Relaxed point defects in CdZn3Se4 (P-43m)

Each is one defect in a periodic cell, named by the atoms that it adds and removes. Nearby atoms may have rearranged, and its site needn't be the most stable one. Unless it was free, the lattice is the bulk crystal's, which may come from another functional.

One Zn vacancy (Cd8Se32Zn23, net moment 1 μB), relaxed in r2SCAN:
63
Lattice="11.5655 0 0 0 11.5655 0 11.5655 11.5655 11.5655" pbc="T T T"
Zn 2.873 2.84 0.044
Zn 8.692 2.943 0.044
Zn 2.866 8.666 0.006
Zn 8.7 8.682 0.006
Cd 11.613 0.082 0.082
Cd 11.518 5.701 0.082
Se 7.282 1.504 1.504
Se 4.284 4.279 1.504
Se 7.297 7.306 1.505
Se 13.074 7.272 1.519
Se 4.269 10.042 1.505
Se 10.057 10.076 1.519
Se 13.068 1.593 1.593
Se 10.063 4.19 1.593
Zn 8.692 5.738 2.84
Zn 2.873 11.61 2.84
Zn 5.783 2.891 2.891
Zn 14.439 5.738 2.943
Zn 5.783 8.674 2.891
Zn 11.566 8.674 2.891
Zn 8.692 11.61 2.943
Se 13.068 4.19 4.19
Se 10.063 13.158 4.19
Se 7.282 4.279 4.279
Se 10.057 7.272 4.264
Se 15.834 7.306 4.278
Se 7.297 10.042 4.278
Se 13.074 10.076 4.264
Se 4.284 13.07 4.279
Cd 11.613 5.701 5.701
Cd 11.518 11.648 5.701
Zn 8.692 14.405 5.738
Zn 14.439 14.508 5.738
Cd 17.343 5.788 5.788
Zn 8.7 8.666 5.776
Zn 14.431 8.682 5.776
Cd 5.788 11.56 5.788
Se 7.305 7.299 7.299
Se 13.056 7.278 7.278
Se 15.826 10.049 7.299
Se 10.075 10.07 7.278
Se 13.074 13.084 7.272
Se 18.863 13.07 7.306
Se 10.057 15.829 7.272
Se 15.834 15.844 7.306
Zn 11.566 8.674 8.674
Zn 17.348 8.674 8.674
Zn 8.7 11.572 8.682
Zn 14.431 11.572 8.666
Zn 11.566 14.457 8.674
Zn 17.348 14.457 8.674
Zn 8.7 17.342 8.666
Zn 14.431 17.342 8.682
Se 18.871 10.049 10.049
Se 15.834 13.07 10.042
Se 18.863 15.844 10.042
Se 15.826 18.865 10.049
Se 13.056 10.07 10.07
Se 21.622 13.084 10.076
Se 13.074 15.829 10.076
Se 10.075 18.844 10.07
Cd 17.343 11.56 11.56
Cd 17.353 17.354 11.56
